Relaxed structures from a DFT study of the intrinsic stacking fault on (111) in a random fcc Ag0.5Au0.5 alloy

They can include metastable forms and reference structures, such as a clean host or a free molecule. Learned potentials proposed many of the starting structures, and made any amorphous part.

The alloy (36 Ag and 36 Au atoms), relaxed in r2SCAN:
72
Lattice="8.7247 -5.0372 0 0 10.0744 0 -1.4541 0.8395 14.2815" pbc="T T T"
Au 7.254 -0.858 1.193
Ag 4.361 -0.827 1.192
Ag -0.009 1.674 1.193
Au 2.915 1.684 1.212
Au 5.835 1.695 1.186
Au 1.458 4.176 1.204
Ag 4.371 4.208 1.19
Ag 7.274 4.194 1.2
Au 0.015 6.705 1.213
Au 2.923 6.706 1.203
Ag 5.813 6.711 1.198
Ag 1.467 9.224 1.197
Au 7.26 -2.539 3.581
Au 2.922 -0.009 3.588
Au 5.808 -0.015 3.597
Au 1.468 2.513 3.585
Ag 4.371 2.524 3.568
Au 7.268 2.523 3.576
Ag 0.003 5.022 3.584
Ag 2.915 5.043 3.584
Ag 5.813 5.04 3.59
Ag 1.462 7.555 3.58
Ag 4.361 7.556 3.574
Au -0.001 10.07 3.563
Au 7.277 0.845 5.946
Ag 2.911 3.354 5.948
Au 1.484 5.889 5.944
Ag 7.268 -4.193 5.962
Ag 2.913 -1.679 5.961
Ag 5.826 -1.683 5.954
Au 1.461 0.83 5.976
Ag 4.361 0.829 5.966
Au 0.021 3.358 5.959
Au 5.782 3.361 5.953
Ag 4.367 5.88 5.958
Au -0.01 8.41 5.952
Au 5.823 -3.355 8.324
Ag 1.443 -0.833 8.331
Ag 4.358 -0.844 8.332
Au 7.266 -0.823 8.329
Ag -0.014 1.687 8.332
Ag 2.907 1.668 8.328
Au 5.801 1.689 8.334
Au 1.472 4.187 8.337
Ag 4.37 4.191 8.334
Ag 7.26 4.213 8.334
Au 0 6.738 8.332
Au 2.921 6.715 8.326
Ag 7.257 -2.509 10.704
Ag -0.004 0.009 10.71
Au 2.893 0.008 10.704
Au 5.81 0.008 10.712
Au 1.456 2.514 10.686
Ag 4.377 2.523 10.712
Ag 7.266 2.525 10.7
Ag -0.008 5.028 10.708
Au 2.929 5.017 10.72
Ag 5.82 5.051 10.711
Au 1.431 7.556 10.695
Au 4.348 7.557 10.712
Ag 5.802 -1.687 13.085
Au 4.369 0.838 13.086
Ag 7.262 0.826 13.091
Au 1.455 0.858 13.1
Au -0.002 3.353 13.081
Ag 2.921 3.364 13.095
Ag 5.826 3.365 13.088
Au 1.45 5.876 13.078
Ag 4.365 5.882 13.092
Au 7.257 5.881 13.1
Au -0.022 8.392 13.079
Ag 2.887 8.395 13.092

The alloy (36 Ag and 36 Au atoms), relaxed in r2SCAN:
72
Lattice="8.7247 -5.0372 0 0 10.0744 0 0 -1.6791 14.28" pbc="T T T"
Ag 7.281 -4.21 1.183
Ag 2.916 -1.687 1.182
Ag 5.824 -1.705 1.178
Au 8.722 -1.694 1.183
Ag 1.47 0.846 1.193
Au 4.366 0.836 1.19
Au 7.252 0.842 1.183
Au 2.911 3.37 1.19
Ag 5.812 3.35 1.194
Ag 8.722 3.355 1.191
Au 1.435 5.885 1.182
Au 4.376 5.867 1.176
Au 4.392 -2.531 3.577
Au 7.284 -2.518 3.581
Au 0.005 -0.015 3.568
Au 2.915 -0.012 3.569
Ag 5.806 0.009 3.573
Au 8.709 0.018 3.573
Ag 1.458 2.52 3.582
Ag 4.348 2.522 3.572
Ag 7.262 2.528 3.581
Ag 2.918 5.036 3.575
Ag 5.836 5.046 3.575
Au 1.463 7.548 3.569
Au 0.008 3.374 5.949
Au 2.939 3.372 5.947
Ag 5.82 3.363 5.946
Ag 7.291 -4.195 5.955
Au 2.917 -1.694 5.978
Ag 5.816 -1.686 5.963
Au 1.471 0.846 5.97
Ag 4.356 0.835 5.953
Au 7.232 0.85 5.957
Ag 8.723 3.361 5.962
Au 1.447 5.896 5.957
Ag 4.373 5.875 5.962
Ag 5.814 -3.362 8.331
Au 8.716 -3.337 8.339
Ag 1.442 -0.832 8.335
Ag 4.357 -0.849 8.332
Au 7.253 -0.828 8.332
Au 2.927 1.668 8.343
Ag 5.824 1.674 8.336
Ag 8.714 1.695 8.34
Au 1.456 4.221 8.333
Au 4.381 4.196 8.323
Au 7.278 4.2 8.321
Ag 2.9 6.72 8.335
Ag 8.711 -5.036 10.7
Au 4.353 -2.516 10.703
Au 7.262 -2.506 10.72
Au 2.904 -0.009 10.701
Ag 5.826 0.006 10.711
Ag 8.72 0.007 10.697
Ag 1.447 2.513 10.71
Au 4.38 2.499 10.723
Ag 7.273 2.53 10.715
Au 2.893 5.037 10.697
Au 5.808 5.034 10.714
Ag 1.452 7.561 10.71
Ag 7.272 -4.21 13.075
Au 2.908 -1.685 13.097
Au 5.819 -1.676 13.089
Ag 8.713 -1.683 13.077
Au 1.433 0.826 13.073
Ag 4.355 0.844 13.079
Ag 7.27 0.845 13.084
Au 8.721 3.338 13.095
Au 2.897 3.36 13.074
Ag 5.825 3.353 13.089
Au 1.441 5.87 13.077
Ag 4.363 5.871 13.081

The alloy (36 Ag and 36 Au atoms), relaxed in r2SCAN:
72
Lattice="8.7247 -5.0372 0 0 10.0744 0 1.4541 0.8395 14.2812" pbc="T T T"
Ag 5.812 -1.681 1.178
Au 8.713 -1.694 1.163
Ag 1.457 0.846 1.187
Au 7.277 0.849 1.174
Au 4.375 0.86 1.166
Au 2.921 3.374 1.183
Ag 5.828 3.366 1.193
Ag 8.733 3.352 1.182
Au 1.469 5.881 1.18
Au 4.386 5.883 1.182
Ag 7.262 5.869 1.174
Ag 2.916 8.401 1.179
Au 8.728 1.665 3.547
Au 1.449 9.253 3.548
Au 8.708 -3.363 3.561
Au 7.272 -0.865 3.576
Au 4.36 -0.829 3.556
Au 2.935 1.715 3.554
Ag 5.832 1.668 3.565
Ag 1.454 4.197 3.564
Ag 4.384 4.211 3.566
Ag 7.29 4.189 3.573
Ag 2.918 6.732 3.563
Ag 5.812 6.709 3.563
Ag 1.441 0.837 5.946
Ag 5.811 3.347 5.948
Au 2.908 3.352 5.949
Au 1.46 5.867 5.935
Au 4.385 5.866 5.942
Ag 5.809 -1.674 5.951
Ag 8.724 -1.685 5.953
Au 4.356 0.837 5.977
Ag 7.268 0.833 5.951
Au 8.708 3.337 5.957
Ag 7.272 5.872 5.955
Au 2.906 8.402 5.963
Au 8.728 -3.357 8.326
Ag 4.356 -0.838 8.343
Ag 7.261 -0.844 8.33
Ag 2.887 1.686 8.338
Ag 5.808 1.663 8.332
Au 8.707 1.682 8.339
Au 1.439 4.209 8.341
Au 4.376 4.18 8.347
Ag 7.278 4.189 8.334
Au 2.91 6.729 8.342
Au 5.829 6.711 8.319
Ag 1.442 9.246 8.333
Au 7.263 -2.52 10.714
Ag 2.904 0.003 10.706
Au 5.808 0.006 10.71
Au 8.712 0.016 10.724
Ag 1.438 2.52 10.709
Au 4.355 2.511 10.7
Ag 7.279 2.528 10.71
Ag 2.899 5.03 10.716
Au 5.836 5.019 10.721
Ag 8.732 5.047 10.714
Au 4.351 7.549 10.704
Ag 1.452 7.564 10.698
Ag 5.817 -1.68 13.084
Ag 8.717 -1.688 13.076
Au 1.451 0.823 13.099
Au 4.363 0.841 13.096
Au 7.278 0.856 13.096
Au 2.889 3.347 13.079
Ag 5.817 3.37 13.079
Ag 8.73 3.369 13.084
Ag 1.447 5.877 13.08
Au 4.358 5.874 13.082
Ag 7.279 5.875 13.083
Au 2.904 8.394 13.073

The alloy (36 Ag and 36 Au atoms), relaxed in r2SCAN:
72
Lattice="8.7247 -5.0372 0 0 10.0744 0 -1.4541 0.8395 14.2802" pbc="T T T"
Ag 2.922 -1.679 1.177
Ag 5.815 -1.679 1.179
Ag 1.452 0.837 1.186
Au 4.376 0.856 1.174
Au 7.275 0.851 1.18
Au -0.015 3.34 1.176
Au 2.914 3.368 1.189
Ag 5.82 3.367 1.186
Au 1.456 5.881 1.185
Au 4.383 5.881 1.183
Ag 7.261 5.865 1.177
Ag 0.001 8.389 1.184
Au 1.456 -0.84 3.535
Au 2.933 1.683 3.541
Au -0.001 6.72 3.547
Au 7.264 -0.859 3.565
Au 4.373 -0.843 3.567
Au -0.02 1.657 3.554
Ag 5.825 1.686 3.557
Ag 1.45 4.19 3.558
Ag 4.366 4.208 3.565
Ag 7.27 4.204 3.566
Ag 2.91 6.72 3.552
Ag 5.81 6.717 3.557
Ag 7.268 -2.521 5.941
Ag 0.006 0.015 5.95
Ag 5.814 -0.005 5.94
Au 1.472 2.51 5.933
Ag 4.373 2.522 5.943
Au 7.259 2.537 5.927
Au -0.011 5.026 5.937
Au 2.919 5.036 5.923
Ag 5.815 5.043 5.936
Au 1.443 7.566 5.932
Ag 4.344 7.553 5.94
Au 2.909 0.008 5.955
Au 5.836 -3.355 8.31
Ag 4.368 -0.83 8.322
Au 7.257 -0.82 8.341
Ag -0.01 1.673 8.326
Ag 2.908 1.664 8.329
Au 5.817 1.709 8.326
Au 1.458 4.161 8.331
Ag 4.362 4.204 8.338
Ag 7.272 4.208 8.324
Au 0.008 6.722 8.34
Au 2.922 6.699 8.327
Ag 1.467 9.218 8.336
Au 4.358 -2.516 10.706
Ag 7.258 -2.522 10.711
Ag 0.004 -0.001 10.704
Au 2.904 0.008 10.711
Au 5.803 0.018 10.729
Au 1.446 2.506 10.699
Ag 4.374 2.529 10.707
Ag 7.271 2.526 10.703
Ag -0.007 5.023 10.718
Au 2.919 5.017 10.731
Ag 5.822 5.049 10.711
Au 1.444 7.545 10.712
Ag 2.912 -1.68 13.086
Ag 5.808 -1.691 13.078
Au 1.451 0.842 13.098
Ag 7.261 0.834 13.083
Au 4.366 0.857 13.1
Au -0.023 3.347 13.084
Ag 2.905 3.368 13.081
Ag 5.818 3.368 13.082
Au 1.446 5.874 13.091
Ag 4.372 5.878 13.081
Au 7.266 5.855 13.098
Au -0.006 8.389 13.076

The alloy (36 Ag and 36 Au atoms), relaxed in r2SCAN:
72
Lattice="8.7247 -5.0372 0 0 10.0744 0 0 -1.6791 14.2789" pbc="T T T"
Ag 7.265 -4.21 1.179
Ag 2.918 -1.681 1.186
Ag 5.814 -1.678 1.182
Au 8.71 -1.697 1.181
Ag 1.453 0.833 1.186
Au 7.27 0.847 1.182
Au 4.37 0.857 1.178
Au 2.917 3.37 1.188
Ag 5.82 3.369 1.183
Au 1.456 5.879 1.189
Au 4.387 5.885 1.181
Ag 0.002 8.387 1.189
Au 1.451 -0.842 3.548
Au 2.929 1.682 3.543
Au 8.717 1.683 3.546
Ag 5.817 -3.362 3.558
Au 8.715 -3.385 3.555
Au 7.27 -0.863 3.57
Au 4.377 -0.849 3.566
Ag 5.82 1.681 3.554
Ag 1.458 4.192 3.562
Ag 4.371 4.206 3.562
Ag 7.267 4.201 3.567
Ag 2.914 6.72 3.553
Ag 4.367 -2.518 5.935
Ag 7.284 -2.531 5.929
Ag -0.001 -0.003 5.946
Au 2.92 -0.01 5.95
Ag 5.818 -0.014 5.945
Au 1.479 2.511 5.924
Ag 4.362 2.516 5.929
Au 7.236 2.519 5.923
Au 0.003 5.035 5.924
Ag 5.819 5.037 5.941
Au 2.934 5.055 5.914
Au 1.444 7.566 5.931
Au 7.276 -4.211 8.309
Ag 2.902 -1.668 8.312
Ag 5.821 -1.69 8.312
Au 8.72 -1.697 8.316
Ag 1.455 0.842 8.314
Ag 4.362 0.843 8.322
Au 7.258 0.829 8.32
Ag 5.819 3.346 8.316
Ag 8.715 3.349 8.316
Au 2.915 3.361 8.312
Au 1.45 5.894 8.325
Au 4.361 5.892 8.309
Ag 8.716 -5.048 10.696
Au 4.37 -2.492 10.707
Au 7.28 -2.495 10.728
Au 2.887 -0.007 10.691
Ag 5.812 0.022 10.703
Ag 8.72 0.006 10.693
Ag 1.451 2.509 10.708
Au 4.354 2.523 10.714
Ag 7.257 2.521 10.706
Au 2.902 5.04 10.712
Au 5.827 5.05 10.71
Ag 1.454 7.558 10.7
Ag 7.272 -4.208 13.085
Au 2.906 -1.684 13.103
Au 5.823 -1.656 13.099
Ag 8.717 -1.679 13.085
Au 1.431 0.83 13.087
Ag 7.271 0.849 13.087
Ag 4.352 0.855 13.077
Au 8.72 3.333 13.093
Au 2.898 3.363 13.094
Ag 5.825 3.363 13.078
Au 1.446 5.873 13.074
Ag 4.368 5.882 13.089

The alloy (36 Ag and 36 Au atoms), relaxed in r2SCAN:
72
Lattice="8.7247 -5.0372 0 0 10.0744 0 1.4541 0.8395 14.2795" pbc="T T T"
Ag 5.812 -1.681 1.184
Au 8.707 -1.694 1.183
Ag 1.446 0.835 1.186
Au 4.363 0.849 1.181
Au 7.267 0.847 1.177
Au 2.912 3.361 1.197
Ag 5.814 3.362 1.186
Ag 8.721 3.354 1.182
Au 1.459 5.878 1.196
Au 4.381 5.877 1.181
Ag 7.26 5.867 1.182
Ag 2.916 8.387 1.19
Au 8.716 1.683 3.545
Au 1.448 9.231 3.546
Au 8.715 -3.382 3.559
Au 4.372 -0.85 3.566
Au 7.269 -0.859 3.569
Au 2.921 1.679 3.55
Ag 5.818 1.679 3.553
Ag 1.458 4.196 3.569
Ag 4.369 4.206 3.565
Ag 7.267 4.198 3.569
Ag 2.914 6.719 3.564
Ag 5.815 6.711 3.554
Ag 7.282 -2.522 5.928
Ag 5.819 -0.014 5.94
Au 8.731 0.011 5.924
Au 1.477 2.518 5.932
Ag 4.365 2.512 5.925
Au 7.237 2.522 5.93
Au 2.939 5.05 5.929
Ag 5.822 5.038 5.933
Ag 8.723 5.042 5.946
Au 1.443 7.574 5.932
Ag 4.374 7.556 5.939
Au 2.917 -0.007 5.952
Ag 5.824 -1.689 8.32
Au 8.73 -1.661 8.297
Ag 4.364 0.826 8.305
Au 7.257 0.845 8.31
Ag 1.449 0.854 8.316
Ag 5.826 3.347 8.313
Au 2.931 3.352 8.312
Ag 8.714 3.373 8.318
Au 1.461 5.911 8.318
Au 4.383 5.879 8.303
Au 7.278 5.879 8.301
Ag 2.901 8.404 8.299
Ag 8.722 -3.353 10.686
Au 4.353 -0.832 10.673
Au 7.286 -0.84 10.704
Au 2.917 1.69 10.683
Ag 5.828 1.668 10.693
Ag 8.718 1.685 10.695
Ag 1.46 4.204 10.684
Au 4.376 4.191 10.695
Ag 7.276 4.207 10.694
Au 2.884 6.736 10.69
Au 5.818 6.709 10.708
Ag 1.45 9.249 10.69
Ag 5.825 -1.684 13.08
Ag 8.721 -1.671 13.076
Au 1.429 0.828 13.086
Au 4.351 0.815 13.099
Au 7.27 0.852 13.084
Au 2.877 3.35 13.087
Ag 5.8 3.346 13.073
Ag 8.71 3.366 13.074
Ag 1.447 5.88 13.077
Au 4.363 5.859 13.088
Ag 7.274 5.876 13.081
Au 2.901 8.38 13.09

The alloy (36 Ag and 36 Au atoms), relaxed in r2SCAN:
72
Lattice="8.7249 -5.0373 0 0 10.0746 0 -1.4541 0.8396 14.2809" pbc="T T T"
Au 5.824 -3.343 1.202
Ag 7.275 -0.856 1.202
Au 4.358 -0.835 1.186
Ag 0.021 1.669 1.201
Au 2.939 1.677 1.195
Au 5.843 1.673 1.2
Au 1.468 4.185 1.203
Ag 4.375 4.223 1.193
Ag 7.269 4.199 1.203
Ag -0.008 6.696 1.198
Au 2.881 6.726 1.196
Ag 1.453 9.228 1.202
Ag 4.352 -2.509 3.583
Au 7.27 -2.528 3.581
Au 2.926 -0.003 3.593
Ag 5.822 -0.008 3.585
Au 1.475 2.51 3.585
Ag 4.375 2.534 3.568
Ag 7.273 2.505 3.573
Ag 0.003 5.016 3.575
Au 5.811 5.036 3.582
Au 2.905 5.063 3.598
Ag 1.447 7.549 3.583
Au 0.004 10.041 3.57
Au 7.263 0.833 5.946
Ag 2.918 -1.673 5.952
Ag 5.825 -1.679 5.958
Au 1.472 0.828 5.966
Ag 4.371 0.835 5.955
Au 5.79 3.348 5.952
Au 0.001 3.35 5.954
Ag 2.905 3.356 5.954
Ag 1.442 5.878 5.96
Ag 4.355 5.888 5.953
Au 7.255 5.869 5.974
Au -0.01 8.374 5.96
Au 5.812 -3.338 8.342
Au 1.473 -0.833 8.326
Ag 4.373 -0.837 8.338
Ag 7.267 -0.838 8.329
Ag -0.001 1.672 8.325
Ag 2.913 1.674 8.336
Ag 5.802 1.677 8.325
Au 1.45 4.184 8.325
Au 4.344 4.193 8.328
Ag 7.254 4.2 8.336
Au -0.014 6.714 8.342
Au 2.911 6.728 8.317
Ag 4.365 -2.505 10.711
Ag 7.267 -2.517 10.709
Au 0.008 0.014 10.69
Ag 2.913 0.014 10.717
Ag 5.803 -0.001 10.712
Au 1.464 2.524 10.712
Ag 4.36 2.511 10.707
Au 7.252 2.504 10.701
Au -0.023 5.027 10.702
Ag 2.904 5.043 10.705
Au 5.805 5.039 10.696
Au 1.472 7.576 10.707
Au 7.27 -4.197 13.102
Ag 2.915 -1.67 13.09
Ag 5.813 -1.682 13.094
Ag 4.364 0.835 13.088
Ag 7.27 0.834 13.096
Ag 1.447 0.864 13.084
Au 5.811 3.342 13.089
Au -0.013 3.375 13.094
Ag 2.912 3.368 13.092
Au 1.462 5.896 13.072
Au 4.37 5.883 13.085
Au 0.002 8.417 13.09

The alloy (36 Ag and 36 Au atoms), relaxed in r2SCAN:
72
Lattice="8.7249 -5.0373 0 0 10.0746 0 0 -1.6791 14.2787" pbc="T T T"
Au 7.286 -4.209 1.192
Ag 2.915 -1.685 1.191
Au 5.822 -1.687 1.187
Au 4.33 0.827 1.18
Au 7.272 0.823 1.18
Ag 1.447 0.856 1.181
Ag 5.819 3.329 1.183
Ag 0 3.373 1.196
Au 2.901 3.368 1.188
Ag 1.47 5.881 1.19
Au 4.391 5.866 1.181
Ag 0.004 8.375 1.185
Au 8.721 -5.031 3.556
Au 4.372 -2.526 3.587
Ag 7.276 -2.523 3.577
Au 2.911 -0.007 3.583
Ag 5.814 0.009 3.572
Ag 8.719 0.009 3.574
Ag 1.454 2.519 3.575
Au 4.35 2.534 3.59
Au 7.263 2.519 3.57
Ag 2.907 5.04 3.57
Ag 5.818 5.039 3.584
Au 1.453 7.546 3.571
Ag 5.825 -1.685 5.949
Au 8.713 -1.678 5.944
Ag 5.807 3.367 5.949
Ag 7.283 -4.196 5.962
Au 2.927 -1.694 5.98
Au 1.454 0.839 5.96
Ag 4.354 0.839 5.962
Au 7.242 0.829 5.961
Ag 2.898 3.362 5.956
Au 8.707 3.357 5.968
Au 1.448 5.861 5.962
Ag 4.373 5.882 5.954
Ag 5.828 -3.356 8.335
Ag 8.723 -3.353 8.334
Ag 1.453 -0.843 8.324
Ag 4.37 -0.843 8.337
Ag 7.255 -0.844 8.328
Au 2.907 1.671 8.331
Au 5.802 1.673 8.334
Ag 8.71 1.687 8.334
Au 1.444 4.195 8.336
Au 4.37 4.209 8.316
Au 7.267 4.218 8.34
Au 2.927 6.721 8.337
Ag 8.721 -5.032 10.705
Ag 4.372 -2.508 10.716
Ag 7.259 -2.519 10.714
Au 2.918 0.003 10.708
Ag 5.816 -0.013 10.713
Au 8.712 -0.007 10.692
Au 1.435 2.519 10.709
Ag 4.36 2.518 10.707
Au 7.266 2.514 10.704
Ag 5.824 5.045 10.711
Au 2.927 5.053 10.708
Au 1.462 7.576 10.697
Ag 7.269 -4.197 13.084
Ag 2.904 -1.668 13.083
Ag 5.81 -1.691 13.094
Ag 4.36 0.829 13.084
Au 7.273 0.815 13.077
Au 1.436 0.866 13.08
Au 5.832 3.337 13.07
Ag 0.002 3.37 13.082
Au 2.922 3.375 13.078
Au 1.478 5.896 13.1
Ag 4.376 5.876 13.073
Au 0.012 8.405 13.093

The alloy (36 Ag and 36 Au atoms), relaxed in r2SCAN:
72
Lattice="8.7249 -5.0373 0 0 10.0746 0 1.4541 0.8396 14.2817" pbc="T T T"
Au 5.8 -1.678 1.178
Ag 8.718 -1.666 1.187
Au 4.362 0.831 1.169
Au 7.288 0.832 1.18
Ag 1.452 0.859 1.174
Ag 5.836 3.343 1.18
Au 2.911 3.363 1.176
Ag 8.735 3.353 1.178
Ag 1.462 5.876 1.181
Au 4.365 5.874 1.175
Au 7.273 5.887 1.176
Ag 2.908 8.398 1.183
Au 2.911 1.693 3.55
Au 1.449 9.232 3.542
Au 8.71 -3.35 3.563
Au 4.36 -0.849 3.575
Ag 7.271 -0.843 3.564
Ag 5.818 1.668 3.568
Ag 8.724 1.67 3.555
Ag 1.458 4.201 3.567
Au 4.374 4.21 3.559
Au 7.271 4.186 3.561
Ag 2.913 6.721 3.56
Ag 5.818 6.712 3.571
Ag 5.801 -1.681 5.942
Ag 8.723 -1.683 5.947
Ag 7.273 0.827 5.95
Ag 5.822 3.354 5.947
Au 1.432 5.857 5.945
Au 4.378 0.819 5.966
Au 1.443 0.853 5.963
Au 2.931 3.348 5.952
Au 8.703 3.35 5.955
Ag 4.348 5.865 5.953
Ag 7.265 5.891 5.955
Au 2.885 8.372 5.966
Au 4.378 -0.836 8.345
Ag 7.277 -0.843 8.334
Ag 2.907 1.678 8.331
Ag 5.822 1.671 8.333
Ag 8.71 1.674 8.33
Ag 1.453 4.195 8.33
Au 4.368 4.186 8.336
Au 7.259 4.193 8.332
Au 2.895 6.713 8.343
Au 5.817 6.723 8.318
Ag 1.439 9.243 8.336
Au 8.723 -3.337 8.35
Ag 7.277 -2.51 10.714
Au 2.912 0.019 10.702
Ag 5.825 0.011 10.717
Ag 8.711 -0.001 10.711
Ag 1.452 2.526 10.714
Au 4.372 2.52 10.711
Ag 7.27 2.508 10.71
Au 2.889 5.037 10.707
Ag 5.82 5.036 10.709
Au 8.722 5.033 10.708
Au 1.439 7.547 10.698
Au 4.381 7.568 10.717
Ag 5.824 -1.683 13.077
Ag 8.718 -1.67 13.091
Ag 7.267 0.832 13.089
Au 1.469 0.857 13.099
Ag 4.363 0.854 13.083
Ag 5.823 3.349 13.087
Au 8.731 3.34 13.082
Au 2.896 3.387 13.088
Ag 1.455 5.886 13.079
Au 4.374 5.882 13.079
Au 7.287 5.863 13.075
Au 2.931 8.416 13.101

The alloy (36 Ag and 36 Au atoms), relaxed in r2SCAN:
72
Lattice="8.7249 -5.0373 0 0 10.0746 0 -1.4541 0.8396 14.28" pbc="T T T"
Au 7.268 -4.189 1.185
Ag 2.912 -1.678 1.183
Au 5.8 -1.67 1.182
Au 4.365 0.836 1.176
Au 7.29 0.833 1.18
Ag 1.452 0.851 1.179
Ag -0.009 3.363 1.186
Au 2.907 3.357 1.181
Ag 5.834 3.35 1.18
Ag 1.459 5.871 1.18
Au 4.36 5.878 1.177
Ag 0.007 8.387 1.181
Ag 0.006 6.703 3.545
Au 1.456 9.213 3.531
Au 4.367 -0.83 3.581
Ag 7.264 -0.841 3.557
Au -0.023 1.67 3.554
Au 2.912 1.692 3.551
Ag 5.823 1.696 3.556
Ag 1.445 4.189 3.557
Au 4.353 4.218 3.564
Au 7.266 4.191 3.558
Ag 2.906 6.714 3.56
Ag 5.8 6.724 3.558
Ag 4.368 -2.51 5.938
Ag 7.255 -2.523 5.943
Au 2.91 0.021 5.949
Ag 5.809 0.009 5.94
Au 1.425 2.527 5.931
Ag 4.353 2.532 5.939
Au 7.266 2.506 5.942
Au -0.017 5.034 5.923
Ag 2.902 5.041 5.942
Ag 5.813 5.029 5.934
Au 1.466 7.546 5.924
Au -0.012 10.067 5.961
Au 5.815 -3.341 8.324
Ag 7.26 -0.851 8.329
Au 1.469 -0.847 8.34
Ag 4.371 -0.827 8.326
Ag -0.002 1.658 8.329
Ag 2.923 1.683 8.322
Ag 5.812 1.691 8.32
Au 1.45 4.159 8.324
Au 4.365 4.215 8.327
Ag 7.265 4.199 8.332
Au -0.02 6.687 8.34
Au 2.902 6.722 8.33
Ag 4.368 -2.509 10.711
Ag 7.269 -2.523 10.713
Au 0.017 0.011 10.703
Ag 2.92 0.012 10.713
Ag 5.803 -0.005 10.714
Au 1.473 2.518 10.71
Ag 4.367 2.511 10.708
Au 7.263 2.501 10.701
Au -0.017 5.022 10.709
Ag 2.912 5.037 10.714
Au 5.824 5.033 10.716
Au 1.472 7.562 10.725
Au 7.291 -4.184 13.102
Ag 2.919 -1.682 13.081
Ag 5.809 -1.676 13.091
Ag 4.358 0.831 13.09
Ag 7.273 0.843 13.079
Ag 1.456 0.856 13.085
Ag 2.918 3.349 13.09
Au 5.823 3.335 13.08
Au -0.012 3.385 13.087
Au 1.468 5.881 13.086
Au 4.381 5.865 13.076
Au 0.022 8.413 13.102

The alloy (36 Ag and 36 Au atoms), relaxed in r2SCAN:
72
Lattice="8.7249 -5.0373 0 0 10.0746 0 0 -1.6791 14.2815" pbc="T T T"
Au 7.272 -4.187 1.194
Ag 2.91 -1.676 1.186
Au 5.801 -1.674 1.181
Ag 8.717 -1.672 1.183
Ag 1.457 0.848 1.184
Au 4.365 0.832 1.173
Au 7.286 0.829 1.179
Au 2.914 3.359 1.186
Ag 5.834 3.352 1.18
Ag 1.456 5.874 1.181
Au 4.362 5.881 1.179
Ag 0.009 8.388 1.186
Au 1.454 -0.867 3.545
Ag 0.001 6.703 3.549
Ag 5.807 -3.352 3.568
Au 8.715 -3.359 3.554
Au 4.376 -0.841 3.579
Ag 7.274 -0.841 3.555
Au 2.921 1.677 3.553
Ag 5.821 1.688 3.552
Ag 1.451 4.186 3.555
Au 4.356 4.212 3.569
Au 7.264 4.194 3.556
Ag 2.908 6.71 3.557
Au 8.712 -5.048 5.949
Ag 4.371 -2.517 5.935
Ag 7.282 -2.515 5.934
Au 2.919 -0.003 5.938
Ag 5.827 -0.01 5.935
Au 8.716 -0.004 5.929
Au 1.455 2.516 5.93
Ag 4.356 2.514 5.936
Au 7.249 2.503 5.926
Ag 2.9 5.039 5.928
Ag 5.809 5.037 5.929
Au 1.449 7.54 5.929
Au 7.264 -4.191 8.317
Au 2.91 -1.664 8.307
Ag 5.818 -1.695 8.317
Ag 4.359 0.821 8.317
Ag 7.261 0.828 8.314
Ag 1.443 0.851 8.312
Au 5.813 3.322 8.318
Ag 0.006 3.366 8.319
Au 2.911 3.356 8.31
Ag 8.705 3.364 8.323
Au 1.461 5.893 8.309
Au 4.374 5.871 8.31
Ag 4.357 -2.514 10.712
Ag 7.273 -2.521 10.705
Ag 0.002 0.02 10.709
Au 2.926 -0.004 10.701
Ag 5.822 -0.009 10.708
Au 8.707 0 10.683
Au 1.462 2.512 10.704
Ag 4.362 2.521 10.709
Au 7.254 2.53 10.705
Au 2.906 5.044 10.723
Ag 5.818 5.05 10.703
Au 1.439 7.578 10.701
Ag 7.265 -4.192 13.093
Ag 2.904 -1.669 13.086
Ag 5.812 -1.688 13.085
Ag 4.367 0.83 13.087
Au 7.271 0.822 13.089
Au 1.448 0.867 13.097
Ag 0 3.369 13.072
Au 2.919 3.365 13.1
Au 5.833 3.353 13.081
Au 1.468 5.899 13.106
Ag 4.368 5.875 13.076
Au 0.013 8.42 13.106

The alloy (36 Ag and 36 Au atoms), relaxed in r2SCAN:
72
Lattice="8.7249 -5.0373 0 0 10.0746 0 1.4541 0.8396 14.279" pbc="T T T"
Au 5.8 -1.672 1.178
Ag 8.713 -1.677 1.188
Ag 1.454 0.842 1.191
Au 4.363 0.835 1.17
Au 7.287 0.828 1.181
Ag 8.728 3.347 1.189
Au 2.905 3.352 1.185
Ag 5.828 3.353 1.187
Ag 1.453 5.864 1.191
Au 4.348 5.877 1.179
Au 7.264 5.889 1.192
Ag 2.903 8.393 1.189
Au 1.449 9.205 3.548
Au 8.711 -3.364 3.558
Au 4.375 -0.842 3.573
Ag 7.271 -0.842 3.559
Au 2.924 1.673 3.558
Ag 5.822 1.687 3.555
Ag 8.723 1.665 3.555
Ag 1.45 4.179 3.563
Au 4.355 4.21 3.569
Au 7.263 4.194 3.557
Ag 2.905 6.708 3.56
Ag 5.803 6.725 3.562
Ag 7.277 -2.515 5.937
Au 2.926 -0.009 5.941
Ag 5.825 -0.006 5.938
Au 8.717 -0.006 5.924
Au 1.453 2.508 5.931
Ag 4.359 2.517 5.937
Au 7.248 2.51 5.932
Ag 2.901 5.037 5.938
Ag 5.807 5.045 5.924
Au 1.449 7.537 5.936
Ag 4.373 7.562 5.93
Au 8.714 5.03 5.955
Ag 5.832 -1.676 8.326
Ag 8.726 -1.674 8.309
Ag 1.454 0.838 8.306
Ag 4.367 0.838 8.316
Ag 7.262 0.84 8.3
Au 2.904 3.349 8.303
Au 5.809 3.355 8.309
Ag 8.718 3.362 8.315
Au 1.451 5.88 8.313
Au 4.378 5.885 8.293
Au 7.266 5.896 8.313
Au 2.934 8.407 8.299
Ag 8.72 -3.357 10.685
Ag 4.378 -0.819 10.696
Ag 7.269 -0.823 10.699
Au 2.902 1.702 10.698
Ag 5.818 1.677 10.689
Au 8.72 1.675 10.692
Au 1.433 4.21 10.698
Ag 4.361 4.195 10.688
Au 7.276 4.186 10.695
Au 2.952 6.738 10.683
Ag 5.839 6.712 10.703
Au 1.478 9.251 10.675
Ag 5.814 -1.679 13.072
Ag 8.718 -1.686 13.083
Au 1.46 0.839 13.105
Ag 4.362 0.847 13.074
Ag 7.26 0.843 13.08
Au 8.723 3.35 13.087
Au 2.901 3.368 13.092
Ag 5.815 3.364 13.08
Ag 1.451 5.878 13.071
Au 4.348 5.876 13.071
Au 7.275 5.88 13.078
Au 2.922 8.403 13.1
